Relaxed structures: Pm-3m BaNbO3(100) on Fm-3m VN(100)

5 cells of BaNbO3(100) on 10 of VN(100), with [02-1] along [01-2]; the film is strained by +0.3% and +0.3% in the plane and +0.0% along its normal. The learned potential PET-MAD placed the film on the substrate, for up to three pairs of terminations. DFT then relaxed up to 6 Å on each side of the interface, with the rest of the substrate held and the rest of the film rigid, and the same atoms of each slab alone.

The interface (15 Ba, 60 N, 15 Nb, 45 O and 60 V atoms), relaxed in r2SCAN+rVV10:
195
Lattice="2.8987 8.6962 0 -8.6962 2.8987 0 0 0 35.84" pbc="T T F"
N -8.692 2.902 6.531
N -5.793 2.902 6.531
N -2.894 2.902 6.531
N 0.005 2.902 6.531
N -5.793 5.801 6.531
N -2.894 5.801 6.531
N 0.005 5.801 6.531
N -5.793 8.699 6.531
N -2.894 8.699 6.531
N 0.005 8.699 6.531
V -4.348 1.45 6.779
V -1.449 1.45 6.779
V -7.246 4.349 6.779
V -4.348 4.349 6.779
V -1.449 4.349 6.779
V 1.45 4.349 6.779
V -4.348 7.248 6.779
V -1.449 7.248 6.779
V 1.45 7.248 6.779
V -4.348 10.147 6.779
V -5.795 2.895 8.581
V -2.897 2.895 8.581
V 0.002 2.895 8.581
V -5.795 5.794 8.581
V -2.897 5.794 8.581
V 0.002 5.794 8.581
V -5.795 8.693 8.581
V -2.897 8.693 8.581
V 0.002 8.693 8.581
V -5.795 11.591 8.581
N -1.445 1.447 8.692
N -7.243 4.346 8.692
N -4.344 4.346 8.692
N -1.445 4.346 8.692
N -7.243 7.245 8.692
N -4.344 7.245 8.692
N -1.445 7.245 8.692
N 1.453 7.245 8.692
N -4.344 10.143 8.692
N -1.445 10.143 8.692
N 0 0 10.727
V -4.348 1.449 10.727
V -1.449 1.449 10.727
N -5.798 2.899 10.727
N -2.899 2.899 10.727
N 0 2.899 10.727
V -7.247 4.348 10.727
V -4.348 4.348 10.727
V -1.449 4.348 10.727
V 1.449 4.348 10.727
N -5.797 5.797 10.727
N -2.899 5.798 10.727
N 0 5.798 10.727
V -4.348 7.247 10.727
V -1.449 7.247 10.727
V 1.449 7.247 10.727
N -5.798 8.696 10.727
N -2.899 8.696 10.727
N 0 8.696 10.727
V -4.348 10.146 10.727
V -2.922 2.677 12.677
V -6.001 2.897 12.733
V 0.023 3.107 12.692
N -4.368 4.231 12.72
N -1.566 4.317 12.747
N -7.268 4.433 12.714
V -0.012 5.619 12.702
V -5.606 5.838 12.731
V -3.075 5.777 12.723
N -4.318 7.373 12.727
V -2.701 8.679 12.694
V -0.02 8.723 12.681
V -5.769 8.883 12.675
V -5.755 11.567 12.686
N -1.389 1.44 12.795
N -1.424 7.186 12.793
N -7.136 7.283 12.79
N 1.413 7.257 12.803
N -4.321 10.124 12.826
N -1.48 10.15 12.827
V -7.272 4.217 14.727
V -4.336 4.381 14.713
N -5.854 5.784 14.686
N -2.821 5.808 14.7
V -4.316 7.17 14.729
N -0.011 2.841 14.805
N -5.751 2.875 14.8
N -2.891 2.911 14.79
V -1.339 4.364 14.812
N 0.026 5.847 14.826
N -5.779 8.688 14.834
N -2.918 8.701 14.825
N 0.051 8.684 14.806
N 2.837 8.691 14.787
V 1.377 4.335 14.902
V -1.522 1.475 14.972
V 1.504 7.21 15.02
V -1.4 7.338 14.953
V -1.416 10.088 15
V -4.368 10.216 15.011
V -2.96 5.682 16.62
V -5.645 5.766 16.569
V -3.083 2.842 16.726
N -7.31 4.382 16.715
V -0.165 8.722 16.742
V -5.64 11.49 16.705
V -5.838 3.111 16.824
V 0.039 3.074 16.812
N -4.34 4.341 16.849
N -1.496 4.314 16.829
V 0.075 5.624 16.791
N -4.316 7.205 16.799
V -2.808 8.502 16.813
V -5.699 8.664 16.758
N -1.529 1.498 17.018
N -1.424 7.065 17.019
N -7.084 7.169 16.965
N -4.21 10.117 17.047
N 1.509 7.253 17.088
N -1.608 10.126 17.062
Nb -1.73 2.224 19.013
O 0.276 2.695 18.992
O -6.047 3.559 18.951
Nb -2.158 6.277 19.046
Nb -2.862 10.305 18.974
Nb -6.369 5.981 19.104
Nb 1.792 6.963 19.127
O -2.643 8.255 19.104
O -0.159 6.398 19.232
O -4.433 6.034 19.331
O -3.757 1.885 19.437
O -2.047 4.277 19.396
O -6.552 7.848 19.434
O 1.465 8.919 19.394
O -4.932 10.089 19.466
Ba -4.082 3.987 21.03
Ba -8.056 3.426 21.092
O -1.658 2.25 21.229
Ba -0.005 4.546 21.165
O -6.418 5.605 21.181
O -2.303 6.33 21.217
Ba -4.552 8.05 21.151
Ba -0.565 8.622 21.151
O -2.882 10.354 21.198
O 1.706 6.913 21.263
O -3.747 1.944 23.229
Nb -1.716 2.236 23.181
O -2.013 4.268 23.239
Nb -6.361 5.708 23.2
O -4.337 6.001 23.23
Nb -2.305 6.292 23.193
Nb 1.757 6.875 23.199
O -6.644 7.741 23.224
O -4.908 10.072 23.243
Nb -2.875 10.363 23.183
O 0.311 2.527 23.264
O -6.069 3.678 23.253
O -0.273 6.578 23.265
O -2.586 8.328 23.251
O 1.467 8.911 23.26
Ba -8.098 3.394 25.218
Ba -4.04 3.974 25.218
Ba 0.018 4.553 25.218
Ba -4.62 8.032 25.218
Ba -0.562 8.612 25.218
O -1.72 2.238 25.254
O -6.358 5.716 25.254
O -2.299 6.296 25.254
O 1.759 6.876 25.254
O -2.879 10.354 25.254
O -3.748 1.948 27.301
Nb -1.718 2.238 27.302
O 0.31 2.528 27.301
O -6.066 3.687 27.3
O -2.007 4.266 27.3
Nb -6.356 5.716 27.302
O -4.328 6.006 27.301
Nb -2.298 6.296 27.302
O -0.269 6.586 27.301
Nb 1.76 6.876 27.302
O -6.645 7.745 27.3
O -2.587 8.325 27.3
O 1.471 8.905 27.3
O -4.907 10.065 27.301
Nb -2.878 10.354 27.302
Ba -8.089 3.399 29.219
Ba -4.031 3.979 29.219
Ba 0.027 4.559 29.219
Ba -4.611 8.037 29.219
Ba -0.553 8.617 29.219
O -1.721 2.234 29.31
O -6.359 5.712 29.31
O -2.301 6.292 29.31
O 1.757 6.872 29.31
O -2.881 10.35 29.31

The slab of Fm-3m VN(100) alone (60 N and 60 V atoms), relaxed in r2SCAN+rVV10:
120
Lattice="2.8987 8.6962 0 -8.6962 2.8987 0 0 0 24" pbc="T T F"
N -8.692 2.902 6.775
N -5.793 2.902 6.775
N -2.894 2.902 6.775
N 0.005 2.902 6.775
N -5.793 5.801 6.775
N -2.894 5.801 6.775
N 0.005 5.801 6.775
N -5.793 8.699 6.775
N -2.894 8.699 6.775
N 0.005 8.699 6.775
V -4.348 1.45 7.023
V -1.449 1.45 7.023
V -7.246 4.349 7.023
V -4.348 4.349 7.023
V -1.449 4.349 7.023
V 1.45 4.349 7.023
V -4.348 7.248 7.023
V -1.449 7.248 7.023
V 1.45 7.248 7.023
V -4.348 10.147 7.023
V -5.795 2.895 8.825
V -2.897 2.895 8.825
V 0.002 2.895 8.825
V -5.795 5.794 8.825
V -2.897 5.794 8.825
V 0.002 5.794 8.825
V -5.795 8.693 8.825
V -2.897 8.693 8.825
V 0.002 8.693 8.825
V -5.795 11.591 8.825
N -1.445 1.447 8.936
N -7.243 4.346 8.936
N -4.344 4.346 8.936
N -1.445 4.346 8.936
N -7.243 7.245 8.936
N -4.344 7.245 8.936
N -1.445 7.245 8.936
N 1.453 7.245 8.936
N -4.344 10.143 8.936
N -1.445 10.143 8.936
N 0 0 10.971
V -4.348 1.449 10.971
V -1.449 1.449 10.971
N -5.798 2.899 10.971
N -2.899 2.899 10.971
N 0 2.899 10.971
V -7.247 4.348 10.971
V -4.348 4.348 10.971
V -1.449 4.348 10.971
V 1.449 4.348 10.971
N -5.797 5.797 10.971
N -2.899 5.798 10.971
N 0 5.798 10.971
V -4.348 7.247 10.971
V -1.449 7.247 10.971
V 1.449 7.247 10.971
N -5.798 8.696 10.971
N -2.899 8.696 10.971
N 0 8.696 10.971
V -4.348 10.146 10.971
V -5.781 3.092 12.936
V -5.805 5.646 12.929
V -2.86 8.631 12.94
V -5.786 8.842 12.94
V -5.818 11.417 12.945
N -1.418 1.405 13.008
N -4.39 1.498 12.993
V -2.844 2.839 12.954
V -0.033 2.966 12.954
N -7.339 4.334 13.027
N -4.263 4.372 13.04
N -1.497 4.36 13.04
V 0.008 5.67 12.953
V -2.901 5.914 12.95
N -7.185 7.228 12.992
N -1.405 7.233 13.041
N 1.364 7.225 13.038
N -4.401 7.263 13.005
V -0.062 8.757 12.953
N -4.259 10.165 13.021
N -5.743 2.882 15.026
N -2.99 2.887 15.037
N 0.086 2.905 15.031
V 1.462 4.453 15.041
N -5.849 5.806 15.028
N -5.736 8.704 15.028
N -2.962 8.682 15.035
N 0.072 8.699 15.046
N 2.836 8.708 15.038
V -1.44 1.592 15.079
V -1.467 4.204 15.14
V -7.219 4.266 15.112
V -4.376 4.424 15.131
N -2.836 5.781 15.062
N -0.076 5.781 15.057
V -4.332 7.165 15.078
V 1.443 7.156 15.122
V -1.442 7.333 15.136
V -1.467 10.021 15.052
V -4.367 10.229 15.098
V -8.649 2.9 16.941
V -5.852 2.932 16.938
V -0.024 2.912 16.936
V -2.86 2.96 16.941
V -5.73 5.713 16.941
V -2.913 8.602 16.945
V -0.006 8.623 16.945
V -5.856 8.793 16.94
V -2.897 5.762 16.961
V -0.015 5.864 16.955
N -7.236 7.275 17.118
N -1.452 10.121 17.101
N -1.466 1.454 17.159
N -4.329 4.299 17.25
N -7.268 4.383 17.229
N -1.415 4.363 17.244
N -4.385 7.222 17.18
N 1.45 7.282 17.249
N -4.317 10.13 17.207
N -1.479 7.236 17.26

The strained slab of Pm-3m BaNbO3(100) alone (15 Ba, 15 Nb and 45 O atoms), relaxed in r2SCAN+rVV10:
75
Lattice="2.8987 8.6962 0 -8.6962 2.8987 0 0 0 24" pbc="T T F"
O -3.697 1.863 6.939
O 0.361 2.443 6.939
O -6.016 3.603 6.939
O -1.958 4.183 6.939
O -4.277 5.922 6.939
O -0.219 6.501 6.939
O -6.596 7.661 6.939
O -2.538 8.24 6.939
O 1.521 8.82 6.939
O -4.857 9.98 6.939
Nb -1.668 2.152 7.013
Nb -6.306 5.631 7.013
Nb -2.248 6.211 7.013
Nb 1.81 6.79 7.013
Nb -2.828 10.269 7.013
O -1.669 2.152 8.93
Ba -8.046 3.312 8.868
Ba -3.987 3.891 8.868
Ba 0.071 4.471 8.868
O -6.306 5.631 8.93
O -2.248 6.21 8.93
O 1.81 6.79 8.93
Ba -4.567 7.95 8.868
Ba -0.509 8.53 8.868
O -2.828 10.269 8.93
O -3.698 1.862 10.984
Nb -1.669 2.152 10.985
O 0.361 2.442 10.984
O -6.017 3.601 10.984
O -1.959 4.181 10.984
Nb -6.307 5.63 10.985
O -4.277 5.92 10.984
Nb -2.248 6.21 10.985
O -0.219 6.5 10.984
Nb 1.81 6.79 10.985
O -6.596 7.66 10.984
O -2.538 8.239 10.984
O 1.52 8.819 10.984
O -4.857 9.978 10.984
Nb -2.828 10.268 10.985
O -1.668 2.153 13.027
Ba -8.047 3.309 12.991
Ba -3.989 3.889 12.991
Ba 0.07 4.469 12.991
O -6.306 5.632 13.027
O -2.248 6.211 13.027
O 1.81 6.791 13.027
Ba -4.568 7.947 12.991
Ba -0.51 8.527 12.991
O -2.828 10.27 13.027
O -3.696 1.863 15.073
Nb -1.667 2.153 15.075
O 0.362 2.443 15.073
O -6.014 3.602 15.073
O -1.956 4.182 15.073
Nb -6.305 5.631 15.075
O -4.276 5.921 15.073
Nb -2.247 6.211 15.075
O -0.218 6.501 15.073
Nb 1.812 6.791 15.075
O -6.594 7.66 15.073
O -2.536 8.24 15.073
O 1.523 8.82 15.073
O -4.856 9.98 15.073
Nb -2.826 10.269 15.075
Ba -8.038 3.314 16.992
Ba -3.98 3.894 16.992
Ba 0.078 4.474 16.992
Ba -4.559 7.952 16.992
Ba -0.501 8.532 16.992
O -1.67 2.149 17.083
O -6.308 5.628 17.083
O -2.249 6.208 17.083
O 1.809 6.787 17.083
O -2.829 10.266 17.083

The interface (15 Ba, 60 N, 15 Nb, 45 O and 60 V atoms), relaxed in r2SCAN+rVV10:
195
Lattice="2.8987 8.6962 0 -8.6962 2.8987 0 0 0 38.4" pbc="T T F"
N -8.692 2.902 7.468
N -5.793 2.902 7.468
N -2.894 2.902 7.468
N 0.005 2.902 7.468
N -5.793 5.801 7.468
N -2.894 5.801 7.468
N 0.005 5.801 7.468
N -5.793 8.699 7.468
N -2.894 8.699 7.468
N 0.005 8.699 7.468
V -4.348 1.45 7.717
V -1.449 1.45 7.717
V -7.246 4.349 7.717
V -4.348 4.349 7.717
V -1.449 4.349 7.717
V 1.45 4.349 7.717
V -4.348 7.248 7.717
V -1.449 7.248 7.717
V 1.45 7.248 7.717
V -4.348 10.147 7.717
V -5.795 2.895 9.518
V -2.897 2.895 9.518
V 0.002 2.895 9.518
V -5.795 5.794 9.518
V -2.897 5.794 9.518
V 0.002 5.794 9.518
V -5.795 8.693 9.518
V -2.897 8.693 9.518
V 0.002 8.693 9.518
V -5.795 11.591 9.518
N -1.445 1.447 9.629
N -7.243 4.346 9.629
N -4.344 4.346 9.629
N -1.445 4.346 9.629
N -7.243 7.245 9.629
N -4.344 7.245 9.629
N -1.445 7.245 9.629
N 1.453 7.245 9.629
N -4.344 10.143 9.629
N -1.445 10.143 9.629
N 0 0 11.664
V -4.348 1.449 11.664
V -1.449 1.449 11.664
N -5.798 2.899 11.664
N -2.899 2.899 11.664
N 0 2.899 11.664
V -7.247 4.348 11.664
V -4.348 4.348 11.664
V -1.449 4.348 11.664
V 1.449 4.348 11.664
N -5.797 5.797 11.664
N -2.899 5.798 11.664
N 0 5.798 11.664
V -4.348 7.247 11.664
V -1.449 7.247 11.664
V 1.449 7.247 11.664
N -5.798 8.696 11.664
N -2.899 8.696 11.664
N 0 8.696 11.664
V -4.348 10.146 11.664
V -8.534 2.903 13.626
V -6.036 2.948 13.601
V -0.141 2.861 13.606
V -2.883 3.044 13.601
V -2.867 5.606 13.62
V 0.17 5.817 13.608
V -5.822 5.996 13.617
V -5.804 8.578 13.612
V -2.667 8.647 13.616
V -0.153 8.692 13.632
N -1.484 1.428 13.718
N -4.358 1.559 13.661
N -4.44 4.364 13.716
N -7.275 4.466 13.744
N -1.405 7.124 13.742
N -4.253 7.234 13.722
N 1.498 7.27 13.722
N -4.333 10.045 13.713
N 1.398 4.332 13.756
N -1.374 4.363 13.763
N -5.798 2.881 15.679
N -2.91 2.897 15.693
N -2.882 8.658 15.687
N 0.031 8.698 15.695
V -1.445 10.103 15.66
N -5.797 11.586 15.739
V -1.438 1.466 15.812
N 0.03 2.89 15.795
V -4.364 4.356 15.789
N -5.795 5.806 15.759
N -2.884 5.787 15.755
N -0.006 5.755 15.803
V -1.388 7.216 15.826
V 1.415 7.203 15.846
V -4.371 7.259 15.81
N -5.805 8.705 15.758
V -4.337 10.116 15.782
V -1.429 4.295 15.9
V -7.234 4.355 15.851
V -7.235 7.264 15.947
V -8.669 2.913 17.628
V -5.796 2.906 17.566
V -2.885 2.871 17.582
V -2.935 5.739 17.644
V -2.889 8.714 17.572
V -0.017 8.687 17.586
V -0.087 2.764 17.706
V -5.657 5.689 17.668
V -0.092 5.926 17.721
V -5.649 8.789 17.672
N -1.451 10.141 17.768
N -7.229 7.238 17.91
N -1.496 1.381 18.012
N -4.302 4.258 17.989
N -1.424 4.329 18.03
N -7.218 4.366 18.014
N -4.338 7.243 17.996
N 1.463 7.234 18.001
N -1.513 7.28 18
N -4.286 10.195 17.969
Ba -6.517 3.16 20.745
Ba -2.398 3.748 20.745
Ba -7.066 7.202 20.697
Ba -3.008 7.742 20.737
Ba 1.084 8.345 20.739
O -4.161 1.401 20.937
O -0.103 2.022 20.934
O -4.776 5.47 20.936
O -0.637 6.038 20.928
O -5.331 9.483 20.933
Nb -4.161 1.403 22.814
Nb -0.106 1.99 22.829
Nb -4.749 5.459 22.826
Nb -0.673 6.043 22.827
Nb -5.319 9.509 22.826
O -2.132 1.696 22.884
O -8.508 2.852 22.852
O -4.456 3.432 22.881
O -0.395 4.015 22.894
O -6.773 5.167 22.895
O -2.71 5.751 22.85
O 1.35 6.333 22.899
O -5.027 7.487 22.9
O -0.969 8.068 22.88
O -3.293 9.805 22.878
O -4.162 1.402 24.901
O -0.105 1.977 24.898
Ba -6.479 3.138 24.915
Ba -2.425 3.721 24.915
O -4.734 5.458 24.899
O -0.689 6.042 24.896
Ba -7.059 7.2 24.914
Ba -2.998 7.78 24.914
Ba 1.056 8.362 24.914
O -5.318 9.526 24.898
Nb -4.161 1.402 26.939
O -2.132 1.692 26.944
Nb -0.102 1.982 26.939
O -8.509 2.852 26.944
O -4.451 3.432 26.944
O -0.392 4.011 26.944
O -6.77 5.171 26.944
Nb -4.74 5.46 26.939
O -2.712 5.75 26.944
Nb -0.682 6.04 26.939
O 1.346 6.33 26.944
O -5.03 7.49 26.944
O -0.972 8.07 26.944
Nb -5.32 9.518 26.939
O -3.292 9.809 26.944
O -4.161 1.401 28.998
O -0.103 1.981 28.998
Ba -6.484 3.141 29.044
Ba -2.426 3.72 29.044
O -4.741 5.46 28.998
O -0.683 6.04 28.998
Ba -7.064 7.199 29.044
Ba -3.005 7.779 29.044
Ba 1.053 8.358 29.044
O -5.321 9.518 28.998
Nb -4.165 1.407 30.931
Nb -0.106 1.986 30.931
Nb -4.744 5.465 30.931
Nb -0.686 6.045 30.931
Nb -5.324 9.523 30.931
O -2.133 1.692 30.997
O -8.51 2.853 30.999
O -4.452 3.433 30.999
O -0.394 4.013 30.999
O -6.771 5.171 30.997
O -2.713 5.751 30.997
O 1.345 6.331 30.997
O -5.032 7.491 30.999
O -0.974 8.071 30.999
O -3.293 9.809 30.997

The strained slab of Pm-3m BaNbO3(100) alone (15 Ba, 15 Nb and 45 O atoms), relaxed in r2SCAN+rVV10:
75
Lattice="2.8987 8.6962 0 -8.6962 2.8987 0 0 0 24" pbc="T T F"
O -0.066 1.902 6.963
Ba -6.44 3.066 6.976
Ba -2.382 3.644 6.976
O -4.705 5.38 6.963
O -0.647 5.961 6.963
Ba -7.019 7.123 6.976
Ba -2.961 7.703 6.976
Ba 1.097 8.283 6.976
O -5.285 9.439 6.963
O -1.226 10.018 6.963
O -2.094 1.614 8.932
Nb -0.064 1.904 8.928
O -4.413 3.353 8.932
O -0.354 3.933 8.932
O -6.732 5.093 8.933
Nb -4.702 5.383 8.928
O -2.674 5.672 8.932
Nb -0.644 5.962 8.928
O 1.384 6.252 8.933
O -4.992 7.411 8.932
O -0.934 7.991 8.933
Nb -5.282 9.441 8.928
O -3.254 9.73 8.932
Nb -1.224 10.021 8.928
O -5.572 11.47 8.932
O -0.065 1.904 10.967
Ba -6.442 3.063 11.049
Ba -2.384 3.643 11.049
O -4.703 5.382 10.967
O -0.645 5.962 10.967
Ba -7.022 7.121 11.049
Ba -2.964 7.701 11.049
Ba 1.095 8.281 11.049
O -5.283 9.44 10.967
O -1.225 10.02 10.967
O -2.095 1.614 13.027
Nb -0.065 1.903 13.022
O -4.413 3.354 13.027
O -0.355 3.933 13.027
O -6.733 5.093 13.027
Nb -4.703 5.382 13.022
O -2.675 5.673 13.027
Nb -0.645 5.962 13.022
O 1.384 6.252 13.027
O -4.993 7.412 13.027
O -0.935 7.992 13.027
Nb -5.283 9.44 13.022
O -3.254 9.731 13.027
Nb -1.224 10.02 13.022
O -5.573 11.47 13.027
O -0.065 1.903 15.081
Ba -6.446 3.063 15.127
Ba -2.388 3.643 15.127
O -4.703 5.382 15.081
O -0.645 5.962 15.081
Ba -7.026 7.121 15.127
Ba -2.968 7.701 15.127
Ba 1.09 8.28 15.127
O -5.283 9.44 15.081
O -1.225 10.02 15.081
Nb -0.069 1.908 17.014
Nb -4.707 5.387 17.014
Nb -0.649 5.967 17.014
Nb -5.287 9.445 17.014
Nb -1.228 10.025 17.014
O -2.096 1.615 17.081
O -4.415 3.355 17.082
O -0.357 3.935 17.082
O -6.734 5.093 17.081
O -2.676 5.673 17.081
O 1.383 6.253 17.081
O -4.995 7.413 17.082
O -0.936 7.993 17.082
O -3.255 9.731 17.081
O -5.574 11.472 17.082
